Relaxed structures from a DFT study of Co at the (10-13)[1-210] symmetric tilt grain boundary in hcp Ru

They can include metastable forms and reference structures, such as a clean host or a free molecule. Learned potentials proposed many of the starting structures, and made any amorphous part.

A periodic cell (CoRu131, net moment 1.7 μB), relaxed in r2SCAN with the first 18 atoms held:
132
Lattice="8.1123 0 0 4.0562 8.2173 0 0 0 26.9493" pbc="T T T"
Ru 2.028 3.546 0
Ru 4.732 3.546 0
Ru 7.436 3.546 0
Ru 4.732 7.315 0
Ru 7.436 7.315 0
Ru 10.14 7.315 0
Ru 2.028 1.068 1.256
Ru 4.732 1.068 1.256
Ru 7.436 1.068 1.256
Ru 3.38 5.482 1.331
Ru 6.084 5.482 1.331
Ru 8.788 5.482 1.331
Ru 3.38 5.482 25.618
Ru 6.084 5.482 25.618
Ru 8.788 5.482 25.618
Ru 2.028 1.068 25.694
Ru 4.732 1.068 25.694
Ru 7.436 1.068 25.694
Ru 3.378 3.081 2.325
Ru 6.082 3.08 2.325
Ru 8.786 3.08 2.325
Ru 4.732 7.539 2.62
Ru 7.436 7.538 2.621
Ru 10.141 7.539 2.62
Ru 4.731 5.1 3.576
Ru 7.435 5.099 3.577
Ru 10.14 5.1 3.576
Ru 2.029 1.345 3.843
Ru 4.732 1.345 3.843
Ru 7.436 1.343 3.844
Ru 6.083 7.105 4.823
Ru 8.787 7.106 4.823
Ru 11.491 7.104 4.824
Ru 3.38 3.336 5.01
Ru 6.085 3.341 5.002
Ru 8.789 3.341 5.002
Ru 0.675 0.894 6.042
Ru 3.379 0.895 6.04
Ru 6.083 0.895 6.042
Ru 4.733 5.334 6.232
Ru 7.437 5.332 6.235
Ru 10.14 5.334 6.233
Ru 2.027 2.9 7.252
Ru 4.733 2.899 7.253
Ru 7.436 2.895 7.25
Ru 6.088 7.331 7.447
Ru 8.787 7.331 7.447
Ru 11.493 7.329 7.45
Ru 3.38 4.886 8.482
Ru 6.086 4.89 8.481
Ru 8.785 4.89 8.482
Ru 0.68 1.123 8.663
Ru 3.381 1.122 8.667
Ru 6.084 1.122 8.663
Ru 4.736 6.885 9.64
Ru 10.136 6.885 9.64
Ru 7.436 6.901 9.671
Ru 2.024 3.135 9.904
Ru 4.738 3.135 9.904
Ru 7.437 3.124 9.907
Ru 2.036 0.682 10.859
Ru 4.726 0.681 10.859
Ru 7.437 0.686 10.862
Ru 3.382 5.138 11.155
Ru 6.088 5.151 11.158
Ru 8.788 5.151 11.159
Ru 3.38 2.73 12.147
Ru 6.086 2.743 12.145
Ru 8.786 2.743 12.144
Ru 4.731 7.149 12.221
Co 7.438 7.136 12.21
Ru 10.147 7.148 12.221
Ru 2.032 0.896 13.468
Ru 4.73 0.896 13.467
Ru 7.438 0.907 13.474
Ru 4.728 4.677 13.473
Ru 7.434 4.684 13.482
Ru 10.14 4.676 13.473
Ru 4.727 7.147 14.727
Ru 7.437 7.145 14.686
Ru 10.146 7.147 14.727
Ru 3.38 2.726 14.801
Ru 6.08 2.728 14.795
Ru 8.793 2.728 14.795
Ru 3.382 5.131 15.794
Ru 6.084 5.134 15.79
Ru 8.791 5.135 15.79
Ru 2.03 0.674 16.081
Ru 4.731 0.674 16.081
Ru 7.437 0.68 16.09
Ru 2.028 3.116 17.044
Ru 4.733 3.116 17.044
Ru 7.437 3.119 17.041
Ru 4.731 6.875 17.31
Ru 7.436 6.875 17.285
Ru 10.141 6.875 17.31
Ru 0.679 1.114 18.287
Ru 3.381 1.115 18.285
Ru 6.082 1.114 18.287
Ru 3.379 4.879 18.472
Ru 6.085 4.879 18.467
Ru 8.786 4.879 18.467
Ru 6.088 7.323 19.497
Ru 8.786 7.323 19.497
Ru 11.493 7.323 19.501
Ru 2.028 2.888 19.698
Ru 4.732 2.888 19.698
Ru 7.436 2.888 19.698
Ru 4.732 5.328 20.717
Ru 7.436 5.327 20.716
Ru 10.139 5.328 20.717
Ru 0.675 0.89 20.913
Ru 3.379 0.89 20.911
Ru 6.083 0.89 20.913
Ru 3.381 3.336 21.946
Ru 6.085 3.335 21.945
Ru 8.789 3.336 21.945
Ru 6.084 7.1 22.125
Ru 8.787 7.1 22.125
Ru 11.492 7.1 22.127
Ru 2.028 1.339 23.106
Ru 4.732 1.34 23.107
Ru 7.436 1.34 23.106
Ru 4.732 5.096 23.372
Ru 7.436 5.096 23.372
Ru 10.139 5.096 23.372
Ru 4.732 7.537 24.329
Ru 7.436 7.537 24.328
Ru 10.14 7.537 24.329
Ru 3.378 3.079 24.624
Ru 6.082 3.08 24.625
Ru 8.787 3.079 24.625

A periodic cell (CoRu131, net moment 1.5 μB), relaxed in r2SCAN with the first 18 atoms held:
132
Lattice="8.1123 0 0 4.0562 8.2173 0 0 0 26.9493" pbc="T T T"
Ru 2.028 3.546 0
Ru 4.732 3.546 0
Ru 7.436 3.546 0
Ru 4.732 7.315 0
Ru 7.436 7.315 0
Ru 10.14 7.315 0
Ru 2.028 1.068 1.256
Ru 4.732 1.068 1.256
Ru 7.436 1.068 1.256
Ru 3.38 5.482 1.331
Ru 6.084 5.482 1.331
Ru 8.788 5.482 1.331
Ru 3.38 5.482 25.618
Ru 6.084 5.482 25.618
Ru 8.788 5.482 25.618
Ru 2.028 1.068 25.694
Ru 4.732 1.068 25.694
Ru 7.436 1.068 25.694
Ru 3.378 3.08 2.325
Ru 6.082 3.079 2.326
Ru 8.786 3.08 2.325
Ru 4.732 7.538 2.621
Ru 7.436 7.538 2.621
Ru 10.14 7.537 2.622
Ru 4.731 5.098 3.578
Ru 7.436 5.098 3.578
Ru 10.139 5.098 3.577
Ru 2.028 1.341 3.844
Ru 4.733 1.341 3.844
Ru 7.436 1.341 3.844
Ru 6.083 7.102 4.824
Ru 8.787 7.103 4.823
Ru 11.491 7.103 4.823
Ru 3.38 3.338 5.005
Ru 6.085 3.337 5.005
Ru 8.789 3.338 5.005
Ru 0.675 0.894 6.04
Ru 3.379 0.894 6.039
Ru 6.083 0.893 6.039
Ru 4.732 5.329 6.232
Ru 7.437 5.329 6.232
Ru 10.141 5.327 6.237
Ru 2.028 2.893 7.252
Ru 4.732 2.89 7.257
Ru 7.436 2.889 7.256
Ru 6.085 7.326 7.449
Ru 8.788 7.328 7.448
Ru 11.494 7.328 7.448
Ru 3.38 4.885 8.482
Ru 6.084 4.884 8.481
Ru 8.787 4.885 8.482
Ru 0.681 1.119 8.666
Ru 3.378 1.119 8.666
Ru 6.086 1.116 8.664
Ru 4.734 6.882 9.642
Ru 7.434 6.882 9.642
Ru 10.14 6.879 9.643
Ru 2.029 3.118 9.909
Ru 4.731 3.126 9.906
Ru 7.438 3.126 9.906
Ru 2.029 0.691 10.89
Ru 4.731 0.683 10.862
Ru 7.438 0.683 10.862
Ru 3.389 5.143 11.162
Ru 6.086 5.145 11.162
Ru 8.783 5.142 11.162
Ru 6.083 2.746 12.145
Ru 3.363 2.725 12.15
Ru 8.804 2.725 12.15
Ru 10.142 7.149 12.221
Ru 4.732 7.157 12.241
Ru 7.44 7.156 12.241
Co 2.03 0.897 13.475
Ru 4.76 0.911 13.475
Ru 7.41 0.912 13.475
Ru 4.728 4.667 13.475
Ru 7.435 4.667 13.475
Ru 10.138 4.666 13.476
Ru 4.731 7.158 14.709
Ru 7.439 7.157 14.709
Ru 10.141 7.15 14.729
Ru 3.364 2.724 14.8
Ru 6.084 2.744 14.806
Ru 8.805 2.724 14.8
Ru 3.389 5.142 15.787
Ru 6.086 5.144 15.788
Ru 8.782 5.142 15.787
Ru 2.029 0.691 16.06
Ru 4.731 0.683 16.088
Ru 7.438 0.683 16.088
Ru 2.029 3.118 17.041
Ru 4.731 3.126 17.044
Ru 7.438 3.126 17.044
Ru 4.734 6.881 17.307
Ru 7.434 6.881 17.307
Ru 10.14 6.878 17.307
Ru 0.68 1.119 18.284
Ru 3.377 1.119 18.284
Ru 6.085 1.117 18.285
Ru 3.38 4.885 18.468
Ru 6.084 4.883 18.469
Ru 8.787 4.885 18.468
Ru 6.085 7.327 19.5
Ru 8.788 7.329 19.501
Ru 11.494 7.329 19.501
Ru 2.028 2.892 19.698
Ru 4.732 2.889 19.693
Ru 7.437 2.889 19.694
Ru 4.732 5.33 20.717
Ru 7.436 5.33 20.717
Ru 10.14 5.327 20.713
Ru 0.675 0.893 20.911
Ru 3.379 0.893 20.911
Ru 6.083 0.892 20.911
Ru 3.38 3.339 21.944
Ru 6.085 3.338 21.944
Ru 8.789 3.339 21.944
Ru 6.084 7.102 22.126
Ru 8.788 7.103 22.127
Ru 11.492 7.103 22.127
Ru 2.028 1.341 23.106
Ru 4.732 1.342 23.106
Ru 7.436 1.342 23.106
Ru 4.731 5.098 23.372
Ru 7.436 5.098 23.372
Ru 10.14 5.098 23.374
Ru 4.732 7.538 24.329
Ru 7.436 7.538 24.329
Ru 10.14 7.537 24.328
Ru 3.378 3.08 24.625
Ru 6.082 3.08 24.624
Ru 8.786 3.08 24.625

A periodic cell (CoRu131, net moment 1.2 μB), relaxed in r2SCAN with the first 18 atoms held:
132
Lattice="8.1123 0 0 4.0562 8.2173 0 0 0 26.9493" pbc="T T T"
Ru 2.028 3.546 0
Ru 4.732 3.546 0
Ru 7.436 3.546 0
Ru 4.732 7.315 0
Ru 7.436 7.315 0
Ru 10.14 7.315 0
Ru 2.028 1.068 1.256
Ru 4.732 1.068 1.256
Ru 7.436 1.068 1.256
Ru 3.38 5.482 1.331
Ru 6.084 5.482 1.331
Ru 8.788 5.482 1.331
Ru 3.38 5.482 25.618
Ru 6.084 5.482 25.618
Ru 8.788 5.482 25.618
Ru 2.028 1.068 25.694
Ru 4.732 1.068 25.694
Ru 7.436 1.068 25.694
Ru 3.377 3.08 2.323
Ru 6.082 3.079 2.325
Ru 8.786 3.08 2.323
Ru 4.732 7.537 2.62
Ru 7.436 7.537 2.62
Ru 10.14 7.537 2.619
Ru 4.731 5.098 3.575
Ru 7.436 5.098 3.575
Ru 10.14 5.095 3.58
Ru 2.028 1.338 3.846
Ru 4.732 1.34 3.843
Ru 7.437 1.34 3.843
Ru 6.083 7.1 4.823
Ru 8.786 7.103 4.821
Ru 11.492 7.102 4.821
Ru 3.381 3.337 5.003
Ru 6.085 3.337 5.004
Ru 8.789 3.337 5.003
Ru 0.674 0.894 6.04
Ru 3.38 0.893 6.04
Ru 6.083 0.891 6.038
Ru 4.732 5.325 6.234
Ru 7.437 5.325 6.234
Ru 10.14 5.329 6.233
Ru 2.028 2.887 7.256
Ru 4.729 2.887 7.251
Ru 7.438 2.887 7.251
Ru 6.085 7.325 7.444
Ru 8.79 7.327 7.444
Ru 11.493 7.327 7.444
Ru 3.383 4.889 8.484
Ru 6.083 4.879 8.477
Ru 8.784 4.889 8.485
Ru 0.691 1.122 8.67
Ru 3.367 1.122 8.669
Ru 6.085 1.114 8.657
Ru 4.736 6.883 9.635
Ru 7.431 6.883 9.635
Ru 10.14 6.879 9.639
Ru 2.029 3.11 9.891
Ru 4.733 3.12 9.9
Ru 7.437 3.12 9.9
Co 2.027 0.688 10.85
Ru 4.728 0.683 10.86
Ru 7.441 0.683 10.86
Ru 6.086 5.137 11.144
Ru 3.38 5.143 11.152
Ru 8.791 5.143 11.152
Ru 3.376 2.733 12.136
Ru 6.084 2.738 12.14
Ru 8.79 2.733 12.135
Ru 4.77 7.168 12.197
Ru 7.401 7.168 12.197
Ru 10.141 7.152 12.223
Ru 2.03 0.888 13.458
Ru 4.732 0.909 13.473
Ru 7.439 0.908 13.473
Ru 4.724 4.678 13.456
Ru 7.439 4.678 13.457
Ru 10.138 4.676 13.47
Ru 4.732 7.155 14.72
Ru 7.438 7.155 14.72
Ru 10.142 7.152 14.725
Ru 3.378 2.741 14.799
Ru 6.085 2.741 14.8
Ru 8.791 2.741 14.799
Ru 3.382 5.142 15.792
Ru 6.086 5.144 15.787
Ru 8.79 5.142 15.792
Ru 2.029 0.688 16.077
Ru 4.734 0.684 16.087
Ru 7.436 0.685 16.087
Ru 2.029 3.126 17.042
Ru 4.732 3.124 17.043
Ru 7.438 3.124 17.042
Ru 4.733 6.881 17.305
Ru 7.436 6.88 17.304
Ru 10.14 6.88 17.31
Ru 0.677 1.119 18.287
Ru 3.38 1.119 18.287
Ru 6.085 1.12 18.288
Ru 3.38 4.884 18.47
Ru 6.084 4.884 18.469
Ru 8.788 4.884 18.47
Ru 6.085 7.329 19.5
Ru 8.788 7.329 19.502
Ru 11.494 7.329 19.502
Ru 2.028 2.893 19.698
Ru 4.733 2.893 19.698
Ru 7.437 2.893 19.698
Ru 4.732 5.33 20.717
Ru 7.436 5.33 20.717
Ru 10.14 5.33 20.718
Ru 0.675 0.894 20.913
Ru 3.379 0.894 20.913
Ru 6.083 0.894 20.914
Ru 3.381 3.339 21.945
Ru 6.085 3.338 21.945
Ru 8.789 3.339 21.945
Ru 6.084 7.103 22.127
Ru 8.788 7.103 22.127
Ru 11.492 7.103 22.127
Ru 2.028 1.342 23.107
Ru 4.732 1.342 23.107
Ru 7.436 1.342 23.107
Ru 4.732 5.098 23.372
Ru 7.436 5.098 23.372
Ru 10.14 5.098 23.372
Ru 4.732 7.538 24.329
Ru 7.436 7.538 24.329
Ru 10.14 7.538 24.328
Ru 3.378 3.08 24.625
Ru 6.082 3.08 24.625
Ru 8.786 3.08 24.625

A periodic cell (CoRu131, net moment 1.6 μB), relaxed in r2SCAN with the first 18 atoms held:
132
Lattice="8.1123 0 0 4.0562 8.2173 0 0 0 26.9493" pbc="T T T"
Ru 2.028 3.546 0
Ru 4.732 3.546 0
Ru 7.436 3.546 0
Ru 4.732 7.315 0
Ru 7.436 7.315 0
Ru 10.14 7.315 0
Ru 2.028 1.068 1.256
Ru 4.732 1.068 1.256
Ru 7.436 1.068 1.256
Ru 3.38 5.482 1.331
Ru 6.084 5.482 1.331
Ru 8.788 5.482 1.331
Ru 3.38 5.482 25.618
Ru 6.084 5.482 25.618
Ru 8.788 5.482 25.618
Ru 2.028 1.068 25.694
Ru 4.732 1.068 25.694
Ru 7.436 1.068 25.694
Ru 3.378 3.081 2.321
Ru 6.082 3.081 2.321
Ru 8.786 3.079 2.324
Ru 4.732 7.538 2.621
Ru 7.437 7.539 2.619
Ru 10.14 7.539 2.619
Ru 4.731 5.098 3.577
Ru 7.435 5.098 3.576
Ru 10.14 5.098 3.577
Ru 2.029 1.343 3.841
Ru 4.732 1.338 3.845
Ru 7.436 1.343 3.841
Ru 6.083 7.102 4.825
Ru 8.787 7.103 4.822
Ru 11.491 7.102 4.825
Ru 3.381 3.339 5.001
Ru 6.085 3.339 5.001
Ru 8.789 3.337 5.003
Ru 0.675 0.893 6.035
Ru 3.379 0.897 6.037
Ru 6.084 0.897 6.037
Ru 4.733 5.33 6.232
Ru 7.438 5.331 6.229
Ru 10.14 5.331 6.23
Ru 2.027 2.893 7.249
Ru 7.438 2.893 7.249
Ru 4.732 2.892 7.25
Ru 6.084 7.329 7.447
Ru 8.789 7.326 7.447
Ru 11.495 7.329 7.447
Ru 3.379 4.883 8.476
Ru 6.085 4.883 8.477
Ru 8.788 4.9 8.482
Ru 0.678 1.117 8.66
Ru 3.378 1.126 8.661
Ru 6.09 1.126 8.661
Ru 4.733 6.877 9.639
Ru 7.444 6.877 9.63
Ru 10.132 6.876 9.631
Ru 2.023 3.134 9.909
Ru 4.733 3.121 9.898
Ru 7.444 3.133 9.909
Ru 2.028 0.683 10.855
Ru 4.733 0.679 10.857
Ru 7.438 0.682 10.855
Ru 3.38 5.134 11.149
Ru 6.09 5.135 11.149
Co 8.792 5.134 11.143
Ru 3.38 2.737 12.142
Ru 6.084 2.738 12.142
Ru 8.788 2.759 12.154
Ru 7.446 7.133 12.211
Ru 10.135 7.134 12.212
Ru 4.734 7.152 12.219
Ru 2.034 0.887 13.459
Ru 4.734 0.901 13.472
Ru 7.433 0.886 13.459
Ru 4.729 4.676 13.47
Ru 7.433 4.68 13.476
Ru 10.138 4.68 13.476
Ru 4.732 7.149 14.729
Ru 7.436 7.147 14.727
Ru 10.142 7.147 14.727
Ru 3.38 2.732 14.803
Ru 6.084 2.731 14.803
Ru 8.788 2.737 14.8
Ru 3.379 5.131 15.785
Ru 6.088 5.131 15.786
Ru 8.79 5.135 15.796
Ru 2.028 0.68 16.089
Ru 4.732 0.68 16.09
Ru 7.437 0.681 16.089
Ru 2.029 3.12 17.044
Ru 4.732 3.121 17.047
Ru 7.436 3.119 17.044
Ru 4.732 6.872 17.311
Ru 7.437 6.876 17.311
Ru 10.14 6.875 17.311
Ru 0.676 1.116 18.291
Ru 3.38 1.116 18.29
Ru 6.085 1.116 18.29
Ru 3.379 4.881 18.473
Ru 6.083 4.881 18.473
Ru 8.788 4.88 18.471
Ru 6.085 7.325 19.503
Ru 8.789 7.326 19.505
Ru 11.493 7.325 19.503
Ru 2.028 2.888 19.7
Ru 4.732 2.888 19.7
Ru 7.437 2.888 19.7
Ru 4.732 5.327 20.719
Ru 7.436 5.327 20.719
Ru 10.14 5.327 20.719
Ru 0.675 0.891 20.914
Ru 3.379 0.891 20.915
Ru 6.084 0.891 20.915
Ru 3.381 3.336 21.947
Ru 6.085 3.337 21.947
Ru 8.789 3.337 21.947
Ru 6.084 7.101 22.128
Ru 8.788 7.1 22.128
Ru 11.492 7.101 22.128
Ru 2.028 1.34 23.108
Ru 4.732 1.341 23.108
Ru 7.436 1.34 23.108
Ru 4.732 5.096 23.374
Ru 7.436 5.097 23.374
Ru 10.14 5.096 23.374
Ru 4.732 7.537 24.33
Ru 7.436 7.537 24.329
Ru 10.14 7.537 24.329
Ru 3.378 3.079 24.626
Ru 6.082 3.079 24.626
Ru 8.786 3.079 24.626

A periodic cell (CoRu131, net moment 1.4 μB), relaxed in r2SCAN with the first 18 atoms held:
132
Lattice="8.1123 0 0 4.0562 8.2173 0 0 0 26.9493" pbc="T T T"
Ru 2.028 3.546 0
Ru 4.732 3.546 0
Ru 7.436 3.546 0
Ru 4.732 7.315 0
Ru 7.436 7.315 0
Ru 10.14 7.315 0
Ru 2.028 1.068 1.256
Ru 4.732 1.068 1.256
Ru 7.436 1.068 1.256
Ru 3.38 5.482 1.331
Ru 6.084 5.482 1.331
Ru 8.788 5.482 1.331
Ru 3.38 5.482 25.618
Ru 6.084 5.482 25.618
Ru 8.788 5.482 25.618
Ru 2.028 1.068 25.694
Ru 4.732 1.068 25.694
Ru 7.436 1.068 25.694
Ru 3.378 3.079 2.326
Ru 6.082 3.079 2.325
Ru 8.786 3.079 2.326
Ru 4.732 7.538 2.619
Ru 7.437 7.538 2.619
Ru 10.14 7.535 2.621
Ru 4.731 5.096 3.58
Ru 7.436 5.096 3.58
Ru 10.14 5.098 3.576
Ru 2.028 1.339 3.843
Ru 4.732 1.342 3.841
Ru 7.437 1.342 3.841
Ru 6.083 7.099 4.82
Ru 8.787 7.104 4.823
Ru 11.491 7.104 4.823
Ru 3.378 3.336 5.005
Ru 6.085 3.336 5.005
Ru 8.791 3.336 5.004
Ru 0.676 0.891 6.035
Ru 3.378 0.891 6.035
Ru 6.083 0.892 6.036
Ru 4.732 5.328 6.234
Ru 7.437 5.328 6.234
Ru 10.141 5.326 6.235
Ru 4.732 2.89 7.248
Ru 7.436 2.89 7.248
Ru 2.028 2.903 7.259
Ru 6.085 7.323 7.444
Ru 8.784 7.33 7.448
Ru 11.499 7.33 7.448
Ru 3.367 4.873 8.475
Ru 6.084 4.88 8.478
Ru 8.801 4.874 8.475
Ru 0.681 1.123 8.659
Ru 3.378 1.123 8.659
Ru 6.086 1.115 8.656
Ru 4.733 6.877 9.632
Ru 7.435 6.877 9.632
Ru 10.14 6.878 9.635
Co 2.029 3.12 9.891
Ru 4.732 3.117 9.897
Ru 7.439 3.117 9.897
Ru 2.029 0.708 10.863
Ru 4.733 0.68 10.852
Ru 7.437 0.68 10.852
Ru 3.378 5.139 11.144
Ru 6.086 5.141 11.145
Ru 8.796 5.138 11.144
Ru 3.361 2.733 12.13
Ru 6.084 2.744 12.14
Ru 8.806 2.732 12.13
Ru 4.733 7.142 12.209
Ru 7.44 7.142 12.209
Ru 10.142 7.149 12.218
Ru 2.029 0.914 13.469
Ru 4.732 0.911 13.467
Ru 7.438 0.91 13.468
Ru 4.728 4.678 13.472
Ru 7.435 4.678 13.472
Ru 10.138 4.678 13.47
Ru 4.729 7.151 14.723
Ru 7.44 7.151 14.722
Ru 10.141 7.156 14.726
Ru 3.382 2.74 14.797
Ru 6.084 2.74 14.797
Ru 8.786 2.74 14.797
Ru 3.383 5.141 15.791
Ru 6.085 5.142 15.791
Ru 8.788 5.141 15.79
Ru 2.028 0.679 16.087
Ru 4.732 0.685 16.087
Ru 7.437 0.685 16.087
Ru 2.028 3.12 17.039
Ru 4.732 3.124 17.045
Ru 7.437 3.125 17.045
Ru 4.732 6.88 17.309
Ru 7.436 6.88 17.309
Ru 10.14 6.879 17.31
Ru 0.677 1.119 18.289
Ru 3.38 1.119 18.289
Ru 6.085 1.119 18.289
Ru 3.379 4.883 18.471
Ru 6.083 4.883 18.47
Ru 8.788 4.884 18.471
Ru 6.085 7.328 19.502
Ru 8.788 7.329 19.503
Ru 11.493 7.328 19.503
Ru 2.028 2.892 19.698
Ru 4.732 2.892 19.699
Ru 7.437 2.892 19.699
Ru 4.732 5.33 20.718
Ru 7.436 5.33 20.718
Ru 10.14 5.33 20.718
Ru 0.675 0.894 20.914
Ru 3.379 0.894 20.914
Ru 6.083 0.893 20.914
Ru 3.381 3.338 21.946
Ru 6.085 3.338 21.946
Ru 8.789 3.338 21.946
Ru 6.083 7.102 22.127
Ru 8.788 7.103 22.127
Ru 11.492 7.103 22.127
Ru 2.028 1.342 23.108
Ru 4.732 1.342 23.108
Ru 7.436 1.342 23.108
Ru 4.732 5.098 23.373
Ru 7.436 5.098 23.373
Ru 10.14 5.098 23.373
Ru 4.732 7.538 24.329
Ru 7.436 7.538 24.329
Ru 10.14 7.538 24.33
Ru 3.378 3.08 24.625
Ru 6.082 3.08 24.625
Ru 8.787 3.08 24.626

A periodic cell (CoRu131, net moment 1.7 μB), relaxed in r2SCAN with the first 18 atoms held:
132
Lattice="8.1123 0 0 4.0562 8.2173 0 0 0 26.9493" pbc="T T T"
Ru 2.028 3.546 0
Ru 4.732 3.546 0
Ru 7.436 3.546 0
Ru 4.732 7.315 0
Ru 7.436 7.315 0
Ru 10.14 7.315 0
Ru 2.028 1.068 1.256
Ru 4.732 1.068 1.256
Ru 7.436 1.068 1.256
Ru 3.38 5.482 1.331
Ru 6.084 5.482 1.331
Ru 8.788 5.482 1.331
Ru 3.38 5.482 25.618
Ru 6.084 5.482 25.618
Ru 8.788 5.482 25.618
Ru 2.028 1.068 25.694
Ru 4.732 1.068 25.694
Ru 7.436 1.068 25.694
Ru 3.378 3.08 2.324
Ru 6.082 3.08 2.324
Ru 8.786 3.079 2.325
Ru 4.732 7.537 2.62
Ru 7.436 7.538 2.619
Ru 10.141 7.538 2.619
Ru 4.731 5.096 3.577
Ru 7.436 5.098 3.576
Ru 10.139 5.098 3.576
Ru 2.029 1.34 3.842
Ru 4.733 1.342 3.84
Ru 7.437 1.34 3.842
Ru 6.083 7.102 4.82
Ru 8.787 7.099 4.824
Ru 11.491 7.102 4.82
Ru 3.38 3.336 5.002
Ru 6.085 3.336 5.003
Ru 8.789 3.334 5.008
Ru 0.675 0.89 6.037
Ru 3.379 0.893 6.034
Ru 6.084 0.893 6.034
Ru 4.733 5.328 6.23
Ru 7.437 5.327 6.232
Ru 10.141 5.327 6.231
Ru 2.029 2.892 7.252
Ru 4.732 2.888 7.252
Ru 7.436 2.892 7.252
Ru 6.086 7.323 7.447
Ru 8.789 7.327 7.446
Ru 11.493 7.323 7.448
Ru 3.378 4.881 8.477
Ru 6.085 4.881 8.477
Ru 8.788 4.878 8.483
Ru 0.678 1.117 8.659
Ru 3.382 1.116 8.657
Ru 6.086 1.116 8.657
Ru 4.732 6.875 9.637
Ru 7.433 6.884 9.641
Ru 10.143 6.884 9.641
Ru 2.017 3.127 9.909
Ru 4.733 3.121 9.9
Ru 7.449 3.126 9.91
Ru 2.027 0.69 10.858
Ru 4.733 0.682 10.858
Ru 7.439 0.689 10.858
Ru 8.791 5.121 11.144
Ru 3.379 5.137 11.155
Ru 6.09 5.137 11.155
Ru 3.381 2.739 12.144
Ru 6.082 2.739 12.144
Co 8.788 2.731 12.144
Ru 7.437 7.149 12.218
Ru 10.143 7.149 12.218
Ru 4.734 7.152 12.215
Ru 2.028 0.9 13.471
Ru 4.734 0.903 13.473
Ru 7.439 0.901 13.472
Ru 4.729 4.678 13.473
Ru 7.449 4.663 13.473
Ru 10.122 4.663 13.473
Ru 4.732 7.157 14.729
Ru 7.425 7.16 14.722
Ru 10.151 7.16 14.722
Ru 3.379 2.738 14.801
Ru 6.085 2.738 14.801
Ru 8.788 2.74 14.791
Ru 3.381 5.141 15.792
Ru 6.087 5.141 15.792
Ru 8.789 5.133 15.79
Ru 2.026 0.685 16.092
Ru 4.732 0.68 16.088
Ru 7.438 0.685 16.092
Ru 2.025 3.125 17.041
Ru 4.732 3.121 17.043
Ru 7.44 3.126 17.042
Ru 4.732 6.878 17.312
Ru 7.437 6.88 17.308
Ru 10.138 6.88 17.308
Ru 0.676 1.117 18.291
Ru 3.381 1.12 18.291
Ru 6.084 1.12 18.291
Ru 3.379 4.881 18.468
Ru 6.083 4.881 18.468
Ru 8.787 4.885 18.472
Ru 6.085 7.328 19.503
Ru 8.789 7.326 19.502
Ru 11.492 7.328 19.503
Ru 2.028 2.892 19.699
Ru 4.732 2.891 19.698
Ru 7.436 2.892 19.699
Ru 4.732 5.33 20.718
Ru 7.436 5.33 20.719
Ru 10.14 5.33 20.719
Ru 0.675 0.893 20.916
Ru 3.379 0.894 20.916
Ru 6.083 0.894 20.916
Ru 3.381 3.338 21.946
Ru 6.085 3.338 21.946
Ru 8.789 3.338 21.946
Ru 6.083 7.102 22.128
Ru 8.788 7.102 22.129
Ru 11.492 7.102 22.128
Ru 2.028 1.342 23.108
Ru 4.732 1.34 23.107
Ru 7.436 1.342 23.108
Ru 4.732 5.098 23.373
Ru 7.436 5.097 23.373
Ru 10.14 5.097 23.373
Ru 4.732 7.538 24.33
Ru 7.436 7.538 24.33
Ru 10.14 7.538 24.33
Ru 3.378 3.08 24.626
Ru 6.082 3.08 24.626
Ru 8.786 3.08 24.626
